Relaxed structures from a DFT study of Cr on Ga's site at the threading edge (a-type) dislocation in GaN (P63mc)

They can include metastable forms and reference structures, such as a clean host or a free molecule. Learned potentials proposed many of the starting structures, and made any amorphous part.

The defect in the perfect supercell (CrGa335N336, net moment 3 μB), relaxed in r2SCAN:
672
Lattice="17.5099 -19.2996 0 20.6935 19.2996 0 0 0 10.3674" pbc="T T T"
Ga 1.586 -0.937 0
Ga 36.611 -0.946 0.002
N 17.507 -17.463 1.914
N 15.916 -14.696 1.949
N 19.105 -14.694 1.949
N 22.284 -14.703 1.947
N 11.143 -11.947 1.948
N 14.324 -11.942 1.949
N 17.51 -11.941 1.946
N 20.697 -11.94 1.949
N 23.878 -11.946 1.948
N 9.551 -9.19 1.949
N 12.733 -9.187 1.948
N 15.917 -9.186 1.948
N 19.103 -9.186 1.948
N 22.288 -9.186 1.948
N 25.47 -9.189 1.948
N 7.958 -6.433 1.949
N 11.141 -6.431 1.949
N 14.325 -6.43 1.948
N 17.51 -6.43 1.948
N 20.694 -6.43 1.948
N 23.879 -6.431 1.948
N 27.062 -6.433 1.949
N 30.245 -6.435 1.949
N 6.366 -3.677 1.949
N 9.549 -3.675 1.949
N 12.733 -3.675 1.948
N 15.917 -3.674 1.948
N 19.102 -3.674 1.948
N 22.286 -3.675 1.948
N 25.47 -3.675 1.949
N 28.654 -3.676 1.949
N 31.837 -3.678 1.949
N 4.772 -0.92 1.949
N 7.956 -0.919 1.949
N 11.14 -0.919 1.949
N 14.325 -0.918 1.948
N 17.509 -0.918 1.948
N 20.694 -0.919 1.949
N 23.878 -0.919 1.949
N 27.063 -0.919 1.949
N 30.246 -0.92 1.949
N 33.429 -0.922 1.949
N 3.179 1.838 1.948
N 6.363 1.838 1.948
N 9.548 1.838 1.948
N 12.732 1.838 1.949
N 15.917 1.837 1.949
N 19.102 1.837 1.949
N 22.286 1.837 1.949
N 25.471 1.837 1.949
N 28.655 1.837 1.949
N 31.839 1.837 1.949
N 35.022 1.836 1.95
N 7.957 4.595 1.948
N 11.141 4.594 1.948
N 14.325 4.594 1.949
N 17.509 4.593 1.949
N 20.694 4.593 1.949
N 23.879 4.593 1.949
N 27.063 4.594 1.949
N 30.247 4.594 1.949
N 33.43 4.595 1.948
N 15.918 7.35 1.949
N 19.102 7.349 1.949
N 22.286 7.349 1.949
N 25.47 7.35 1.949
N 9.55 7.352 1.948
N 12.734 7.351 1.949
N 28.654 7.351 1.949
N 11.143 10.109 1.949
N 14.326 10.106 1.949
N 17.51 10.105 1.949
N 20.694 10.105 1.949
N 23.878 10.106 1.949
N 27.061 10.108 1.949
N 15.918 12.862 1.949
N 19.101 12.86 1.949
N 22.286 12.861 1.949
N 25.469 12.864 1.949
N 20.693 15.615 1.95
N 23.877 15.619 1.95
N 1.59 -0.928 1.951
N 36.61 -0.931 1.953
N 17.509 15.616 1.95
Ga 14.329 -15.623 2.586
Ga 17.511 -15.621 2.572
Ga 20.692 -15.622 2.585
Ga 12.735 -12.865 2.587
Ga 15.918 -12.858 2.587
Ga 19.103 -12.857 2.587
Ga 22.286 -12.864 2.586
Ga 11.143 -10.109 2.587
Ga 14.325 -10.104 2.587
Ga 17.51 -10.104 2.586
Ga 20.695 -10.103 2.587
Ga 23.878 -10.107 2.587
Ga 27.061 -10.109 2.587
Ga 9.55 -7.352 2.587
Ga 25.47 -7.351 2.587
Ga 28.653 -7.353 2.587
Ga 12.733 -7.349 2.587
Ga 15.917 -7.348 2.587
Ga 19.102 -7.348 2.587
Ga 22.287 -7.348 2.587
Ga 4.775 -4.598 2.588
Ga 7.958 -4.595 2.587
Ga 11.141 -4.594 2.587
Ga 14.325 -4.593 2.587
Ga 17.51 -4.593 2.587
Ga 20.694 -4.593 2.587
Ga 23.878 -4.593 2.587
Ga 27.062 -4.595 2.587
Ga 30.245 -4.597 2.587
Ga 3.183 -1.843 2.588
Ga 6.365 -1.838 2.587
Ga 9.548 -1.837 2.587
Ga 12.733 -1.837 2.587
Ga 15.917 -1.837 2.587
Ga 19.102 -1.837 2.587
Ga 22.286 -1.837 2.587
Ga 25.47 -1.837 2.587
Ga 28.654 -1.839 2.587
Ga 31.837 -1.84 2.588
Ga 35.018 -1.845 2.59
Ga 1.584 0.915 2.575
Ga 4.771 0.918 2.587
Ga 7.956 0.919 2.587
Ga 11.14 0.919 2.587
Ga 14.325 0.919 2.587
Ga 17.509 0.919 2.587
Ga 20.694 0.919 2.587
Ga 23.879 0.919 2.587
Ga 27.063 0.919 2.587
Ga 30.247 0.918 2.587
Ga 33.43 0.916 2.588
Ga 36.616 0.912 2.576
Ga 6.365 3.677 2.587
Ga 9.549 3.676 2.587
Ga 12.733 3.676 2.587
Ga 15.917 3.675 2.587
Ga 19.102 3.675 2.587
Ga 22.286 3.675 2.587
Ga 25.471 3.675 2.587
Ga 28.655 3.675 2.587
Ga 31.839 3.676 2.587
Ga 7.958 6.434 2.587
Ga 11.142 6.432 2.587
Ga 14.325 6.431 2.587
Ga 17.51 6.431 2.587
Ga 20.694 6.431 2.587
Ga 23.878 6.431 2.587
Ga 27.062 6.432 2.587
Ga 30.246 6.433 2.587
Ga 12.734 9.188 2.587
Ga 15.917 9.187 2.587
Ga 19.102 9.187 2.588
Ga 22.286 9.187 2.588
Ga 25.47 9.188 2.587
Ga 28.653 9.189 2.587
Ga 14.325 11.944 2.588
Ga 17.509 11.943 2.588
Ga 20.694 11.943 2.588
Ga 23.878 11.944 2.588
Ga 27.061 11.945 2.587
Ga 15.917 14.699 2.588
Ga 19.101 14.698 2.588
Ga 22.286 14.699 2.588
Ga 20.693 17.453 2.589
N 14.327 -15.625 4.539
N 17.51 -15.624 4.532
N 20.694 -15.623 4.538
N 12.735 -12.866 4.54
N 15.919 -12.861 4.539
N 19.102 -12.86 4.539
N 22.285 -12.865 4.54
N 11.143 -10.109 4.54
N 14.326 -10.106 4.54
N 17.51 -10.105 4.539
N 20.694 -10.105 4.54
N 23.877 -10.108 4.54
N 27.06 -10.109 4.54
N 9.55 -7.352 4.54
N 25.469 -7.351 4.54
N 28.653 -7.353 4.541
N 12.734 -7.35 4.54
N 15.918 -7.349 4.54
N 19.102 -7.348 4.54
N 22.286 -7.349 4.54
N 4.775 -4.597 4.541
N 7.958 -4.595 4.541
N 11.141 -4.594 4.54
N 14.325 -4.593 4.54
N 17.509 -4.592 4.54
N 20.694 -4.593 4.54
N 23.878 -4.593 4.54
N 27.062 -4.595 4.541
N 30.245 -4.596 4.541
N 3.182 -1.841 4.542
N 6.365 -1.838 4.541
N 9.548 -1.837 4.54
N 12.733 -1.837 4.54
N 15.917 -1.836 4.54
N 19.102 -1.836 4.54
N 22.286 -1.837 4.54
N 25.47 -1.837 4.541
N 28.654 -1.838 4.541
N 31.837 -1.84 4.541
N 35.019 -1.842 4.542
N 1.586 0.919 4.536
N 4.772 0.919 4.541
N 7.956 0.919 4.54
N 11.14 0.919 4.54
N 14.325 0.92 4.54
N 17.509 0.92 4.54
N 20.694 0.919 4.54
N 23.879 0.919 4.541
N 27.063 0.919 4.541
N 30.247 0.918 4.541
N 33.431 0.917 4.542
N 36.615 0.918 4.537
N 6.365 3.676 4.54
N 9.549 3.676 4.54
N 12.733 3.676 4.54
N 15.917 3.675 4.54
N 19.102 3.675 4.54
N 22.286 3.675 4.541
N 25.471 3.675 4.541
N 28.655 3.675 4.541
N 31.839 3.675 4.541
N 7.958 6.433 4.54
N 11.142 6.432 4.54
N 14.325 6.432 4.54
N 17.51 6.431 4.541
N 20.694 6.431 4.541
N 23.878 6.432 4.541
N 27.062 6.432 4.541
N 30.246 6.433 4.54
N 12.734 9.189 4.541
N 15.917 9.188 4.541
N 19.102 9.187 4.541
N 22.286 9.188 4.541
N 25.47 9.188 4.541
N 28.653 9.189 4.54
N 14.326 11.945 4.541
N 17.509 11.944 4.541
N 20.694 11.944 4.541
N 23.878 11.944 4.541
N 27.061 11.946 4.541
N 15.918 14.701 4.541
N 19.101 14.7 4.541
N 22.285 14.7 4.541
N 20.693 17.456 4.542
Ga 17.509 -17.459 5.183
Ga 15.918 -14.701 5.172
Ga 19.103 -14.7 5.171
Ga 22.284 -14.703 5.178
Ga 11.144 -11.947 5.179
Ga 14.326 -11.944 5.178
Ga 17.51 -11.942 5.178
Ga 20.695 -11.943 5.178
Ga 23.877 -11.946 5.178
Ga 9.551 -9.19 5.179
Ga 12.734 -9.188 5.179
Ga 15.918 -9.187 5.178
Ga 19.102 -9.186 5.178
Ga 22.287 -9.187 5.178
Ga 25.469 -9.189 5.179
Ga 7.958 -6.433 5.179
Ga 11.141 -6.432 5.179
Ga 14.325 -6.431 5.179
Ga 17.51 -6.43 5.178
Ga 20.694 -6.43 5.179
Ga 23.878 -6.431 5.179
Ga 27.061 -6.433 5.179
Ga 30.245 -6.435 5.179
Ga 6.366 -3.677 5.179
Ga 9.549 -3.675 5.179
Ga 12.733 -3.675 5.179
Ga 15.917 -3.674 5.179
Ga 19.102 -3.674 5.179
Ga 22.286 -3.675 5.179
Ga 25.47 -3.675 5.179
Ga 28.654 -3.677 5.179
Ga 31.837 -3.678 5.18
Ga 1.59 -0.921 5.176
Ga 4.773 -0.92 5.18
Ga 7.957 -0.919 5.179
Ga 11.14 -0.918 5.179
Ga 14.325 -0.918 5.179
Ga 17.509 -0.918 5.179
Ga 20.694 -0.918 5.179
Ga 23.878 -0.919 5.179
Ga 27.062 -0.919 5.179
Ga 30.246 -0.92 5.179
Ga 33.429 -0.921 5.181
Ga 36.612 -0.923 5.176
Ga 3.179 1.838 5.176
Ga 6.364 1.838 5.179
Ga 9.548 1.838 5.179
Ga 12.733 1.838 5.179
Ga 15.917 1.838 5.179
Ga 19.102 1.838 5.179
Ga 22.286 1.838 5.179
Ga 25.471 1.837 5.179
Ga 28.655 1.837 5.179
Ga 31.839 1.837 5.179
Ga 35.023 1.837 5.177
Ga 7.957 4.595 5.179
Ga 11.141 4.595 5.179
Ga 14.325 4.594 5.179
Ga 17.51 4.594 5.179
Ga 20.694 4.593 5.179
Ga 23.878 4.594 5.179
Ga 27.063 4.594 5.179
Ga 30.247 4.594 5.179
Ga 33.43 4.595 5.179
Ga 15.918 7.35 5.179
Ga 19.102 7.35 5.179
Ga 22.286 7.35 5.179
Ga 9.55 7.352 5.179
Ga 12.734 7.351 5.179
Ga 25.47 7.35 5.179
Ga 28.654 7.351 5.179
Ga 11.143 10.109 5.179
Ga 14.326 10.107 5.179
Ga 17.51 10.106 5.179
Ga 20.694 10.106 5.179
Ga 23.878 10.106 5.179
Ga 27.061 10.108 5.179
Ga 15.918 12.863 5.18
Ga 19.101 12.862 5.18
Ga 22.285 12.862 5.18
Ga 25.469 12.864 5.179
Ga 17.51 15.619 5.18
Ga 20.693 15.618 5.18
Ga 23.876 15.621 5.18
N 17.508 -17.452 7.149
N 15.914 -14.695 7.125
N 19.108 -14.694 7.123
N 22.284 -14.703 7.132
N 11.143 -11.947 7.132
N 14.324 -11.942 7.13
N 17.51 -11.942 7.131
N 20.697 -11.94 7.13
N 23.878 -11.946 7.132
N 9.551 -9.19 7.132
N 12.733 -9.187 7.132
N 15.917 -9.186 7.132
N 19.103 -9.186 7.131
N 22.288 -9.186 7.131
N 25.47 -9.189 7.132
N 7.958 -6.433 7.132
N 11.141 -6.431 7.132
N 14.325 -6.43 7.132
N 17.51 -6.43 7.132
N 20.694 -6.43 7.132
N 23.879 -6.431 7.132
N 27.062 -6.433 7.132
N 30.245 -6.435 7.133
N 6.365 -3.676 7.133
N 9.549 -3.675 7.132
N 12.733 -3.675 7.132
N 15.917 -3.674 7.132
N 19.102 -3.674 7.132
N 22.286 -3.675 7.132
N 25.47 -3.675 7.132
N 28.654 -3.676 7.133
N 31.837 -3.678 7.133
N 1.589 -0.922 7.131
N 4.772 -0.919 7.133
N 7.956 -0.919 7.132
N 11.14 -0.919 7.132
N 14.325 -0.918 7.132
N 17.509 -0.918 7.132
N 20.694 -0.919 7.132
N 23.878 -0.919 7.132
N 27.063 -0.919 7.133
N 30.246 -0.92 7.133
N 33.43 -0.921 7.134
N 36.612 -0.925 7.13
N 3.179 1.838 7.133
N 6.363 1.838 7.132
N 9.548 1.838 7.132
N 12.732 1.838 7.132
N 15.917 1.838 7.132
N 19.102 1.837 7.132
N 22.286 1.837 7.132
N 25.471 1.837 7.133
N 28.655 1.837 7.133
N 31.84 1.837 7.133
N 35.024 1.836 7.134
N 7.957 4.595 7.132
N 11.141 4.594 7.132
N 14.325 4.594 7.132
N 17.51 4.593 7.132
N 20.694 4.593 7.132
N 23.879 4.593 7.133
N 27.063 4.594 7.133
N 30.247 4.594 7.133
N 33.431 4.595 7.133
N 15.918 7.35 7.132
N 19.102 7.349 7.133
N 22.286 7.349 7.133
N 25.47 7.35 7.133
N 9.551 7.352 7.132
N 12.734 7.351 7.132
N 28.654 7.351 7.132
N 11.143 10.109 7.132
N 14.326 10.107 7.133
N 17.51 10.105 7.133
N 20.694 10.105 7.133
N 23.878 10.106 7.133
N 27.061 10.108 7.132
N 15.918 12.862 7.133
N 19.102 12.861 7.133
N 22.285 12.861 7.133
N 25.469 12.864 7.133
N 17.51 15.618 7.133
N 20.693 15.617 7.133
N 23.876 15.62 7.133
Ga 14.33 -15.623 7.77
Ga 17.512 -15.594 7.766
Ga 20.691 -15.62 7.769
Ga 12.736 -12.865 7.77
Ga 15.917 -12.858 7.769
Ga 19.105 -12.857 7.77
Ga 22.285 -12.863 7.77
Ga 11.143 -10.108 7.771
Ga 14.325 -10.104 7.77
Ga 17.51 -10.103 7.77
Ga 20.696 -10.103 7.77
Ga 23.878 -10.107 7.77
Ga 27.061 -10.109 7.771
Ga 9.55 -7.352 7.771
Ga 25.47 -7.351 7.771
Ga 28.653 -7.353 7.771
Ga 12.733 -7.349 7.771
Ga 15.917 -7.348 7.77
Ga 19.102 -7.348 7.77
Ga 22.287 -7.348 7.77
Ga 4.775 -4.598 7.771
Ga 7.958 -4.595 7.771
Ga 11.141 -4.593 7.771
Ga 14.325 -4.593 7.771
Ga 17.51 -4.592 7.771
Ga 20.694 -4.593 7.771
Ga 23.878 -4.593 7.771
Ga 27.062 -4.595 7.771
Ga 30.245 -4.597 7.771
Ga 3.182 -1.842 7.772
Ga 6.365 -1.838 7.771
Ga 9.548 -1.837 7.771
Ga 12.733 -1.837 7.771
Ga 15.917 -1.837 7.771
Ga 19.102 -1.837 7.771
Ga 22.286 -1.837 7.771
Ga 25.47 -1.837 7.771
Ga 28.654 -1.838 7.771
Ga 31.837 -1.84 7.772
Ga 35.02 -1.845 7.773
Ga 1.592 0.913 7.771
Ga 4.772 0.919 7.771
Ga 7.956 0.919 7.771
Ga 11.14 0.919 7.771
Ga 14.325 0.919 7.771
Ga 17.509 0.919 7.771
Ga 20.694 0.919 7.771
Ga 23.879 0.919 7.771
Ga 27.063 0.919 7.771
Ga 30.247 0.918 7.771
Ga 33.431 0.917 7.771
Ga 36.609 0.908 7.772
Ga 6.365 3.677 7.77
Ga 9.549 3.676 7.771
Ga 12.733 3.676 7.771
Ga 15.917 3.675 7.771
Ga 19.102 3.675 7.771
Ga 22.286 3.675 7.771
Ga 25.471 3.675 7.771
Ga 28.655 3.675 7.771
Ga 31.839 3.676 7.771
Ga 7.959 6.434 7.77
Ga 11.142 6.432 7.771
Ga 14.325 6.432 7.771
Ga 17.51 6.431 7.771
Ga 20.694 6.431 7.771
Ga 23.878 6.431 7.771
Ga 27.062 6.432 7.771
Ga 30.246 6.433 7.771
Ga 12.734 9.189 7.771
Ga 15.918 9.187 7.771
Ga 19.102 9.187 7.771
Ga 22.286 9.187 7.771
Ga 25.47 9.188 7.771
Ga 28.653 9.189 7.771
Ga 14.326 11.944 7.771
Ga 17.509 11.943 7.771
Ga 20.694 11.943 7.771
Ga 23.878 11.944 7.771
Ga 27.061 11.946 7.771
Ga 15.918 14.7 7.771
Ga 19.101 14.698 7.772
Ga 22.285 14.699 7.772
Ga 20.693 17.454 7.772
N 14.335 -15.624 9.725
N 20.69 -15.619 9.723
N 17.519 -15.527 9.711
N 12.735 -12.865 9.724
N 22.287 -12.863 9.723
N 15.909 -12.84 9.722
N 19.114 -12.836 9.721
N 11.142 -10.108 9.724
N 14.323 -10.098 9.723
N 17.51 -10.099 9.723
N 20.698 -10.096 9.723
N 23.878 -10.107 9.724
N 27.061 -10.11 9.724
N 9.55 -7.352 9.724
N 25.47 -7.351 9.724
N 28.652 -7.353 9.724
N 12.732 -7.347 9.724
N 15.917 -7.346 9.723
N 19.102 -7.346 9.723
N 22.288 -7.346 9.723
N 4.777 -4.6 9.724
N 7.958 -4.595 9.724
N 11.141 -4.593 9.724
N 14.325 -4.592 9.724
N 17.509 -4.591 9.724
N 20.694 -4.591 9.724
N 23.879 -4.592 9.724
N 27.062 -4.595 9.724
N 30.244 -4.597 9.725
N 35.014 -1.856 9.725
N 3.184 -1.849 9.725
N 6.364 -1.838 9.725
N 9.548 -1.837 9.724
N 12.732 -1.836 9.724
N 15.917 -1.836 9.724
N 19.102 -1.836 9.724
N 22.286 -1.836 9.724
N 25.471 -1.837 9.724
N 28.654 -1.838 9.725
N 31.837 -1.84 9.725
N 1.585 0.89 9.732
N 4.767 0.919 9.724
N 7.954 0.92 9.724
N 11.14 0.92 9.724
N 14.325 0.92 9.724
N 17.509 0.92 9.724
N 20.694 0.92 9.724
N 23.879 0.919 9.724
N 27.063 0.919 9.724
N 30.248 0.918 9.725
N 33.434 0.916 9.725
N 36.609 0.874 9.734
N 6.365 3.676 9.724
N 9.549 3.676 9.724
N 12.733 3.676 9.724
N 15.917 3.675 9.724
N 19.102 3.675 9.724
N 22.286 3.675 9.724
N 25.471 3.675 9.724
N 28.655 3.675 9.724
N 31.84 3.675 9.724
N 7.959 6.433 9.724
N 11.142 6.432 9.724
N 14.325 6.431 9.724
N 17.509 6.431 9.724
N 20.694 6.431 9.724
N 23.878 6.431 9.724
N 27.062 6.432 9.724
N 30.245 6.432 9.724
N 12.733 9.188 9.724
N 15.917 9.187 9.724
N 19.102 9.187 9.724
N 22.286 9.187 9.724
N 25.47 9.187 9.724
N 28.653 9.189 9.724
N 14.325 11.943 9.724
N 17.509 11.942 9.725
N 20.694 11.941 9.725
N 23.878 11.943 9.725
N 27.062 11.945 9.724
N 15.915 14.696 9.724
N 19.1 14.695 9.725
N 22.287 14.696 9.725
N 20.692 17.443 9.724
Cr 17.502 -17.429 10.31
Ga 15.914 -14.674 10.364
Ga 19.114 -14.67 10.364
Ga 22.285 -14.702 10.361
Ga 11.143 -11.947 10.362
Ga 14.32 -11.934 10.363
Ga 17.511 -11.937 10.359
Ga 20.702 -11.931 10.363
Ga 23.879 -11.945 10.362
Ga 9.55 -9.19 10.363
Ga 12.731 -9.184 10.363
Ga 15.917 -9.184 10.362
Ga 19.103 -9.183 10.362
Ga 22.29 -9.183 10.362
Ga 25.47 -9.189 10.362
Ga 7.958 -6.433 10.363
Ga 11.141 -6.43 10.363
Ga 14.325 -6.429 10.362
Ga 17.51 -6.429 10.362
Ga 20.695 -6.429 10.362
Ga 23.879 -6.43 10.363
Ga 27.062 -6.433 10.363
Ga 30.244 -6.435 10.363
Ga 6.365 -3.677 10.363
Ga 9.549 -3.675 10.363
Ga 12.733 -3.674 10.363
Ga 15.917 -3.674 10.362
Ga 19.102 -3.674 10.362
Ga 22.286 -3.674 10.363
Ga 25.471 -3.675 10.363
Ga 28.654 -3.676 10.363
Ga 31.836 -3.679 10.363
Ga 4.77 -0.921 10.363
Ga 7.956 -0.919 10.363
Ga 11.14 -0.918 10.363
Ga 14.325 -0.918 10.363
Ga 17.509 -0.918 10.363
Ga 20.694 -0.918 10.363
Ga 23.878 -0.918 10.363
Ga 27.063 -0.919 10.363
Ga 30.246 -0.92 10.363
Ga 33.431 -0.924 10.363
Ga 3.174 1.84 10.364
Ga 6.362 1.838 10.363
Ga 9.547 1.838 10.362
Ga 12.732 1.838 10.363
Ga 15.917 1.838 10.363
Ga 19.102 1.838 10.363
Ga 22.286 1.838 10.363
Ga 25.471 1.837 10.363
Ga 28.656 1.837 10.363
Ga 31.84 1.837 10.363
Ga 35.025 1.834 10.366
Ga 7.957 4.595 10.362
Ga 11.141 4.594 10.363
Ga 14.325 4.594 10.363
Ga 17.509 4.593 10.363
Ga 20.694 4.593 10.363
Ga 23.879 4.593 10.363
Ga 27.063 4.594 10.363
Ga 30.247 4.594 10.363
Ga 33.432 4.595 10.362
Ga 15.918 7.349 10.363
Ga 19.102 7.349 10.363
Ga 22.286 7.349 10.363
Ga 25.47 7.35 10.363
Ga 9.551 7.352 10.362
Ga 12.734 7.35 10.363
Ga 28.654 7.351 10.363
Ga 11.143 10.108 10.363
Ga 14.325 10.106 10.363
Ga 17.509 10.104 10.363
Ga 20.694 10.104 10.363
Ga 23.878 10.105 10.363
Ga 27.061 10.107 10.363
Ga 15.916 12.86 10.363
Ga 19.101 12.858 10.363
Ga 22.286 12.859 10.363
Ga 25.47 12.862 10.363
Ga 17.506 15.611 10.364
Ga 20.693 15.61 10.364
Ga 23.878 15.615 10.363
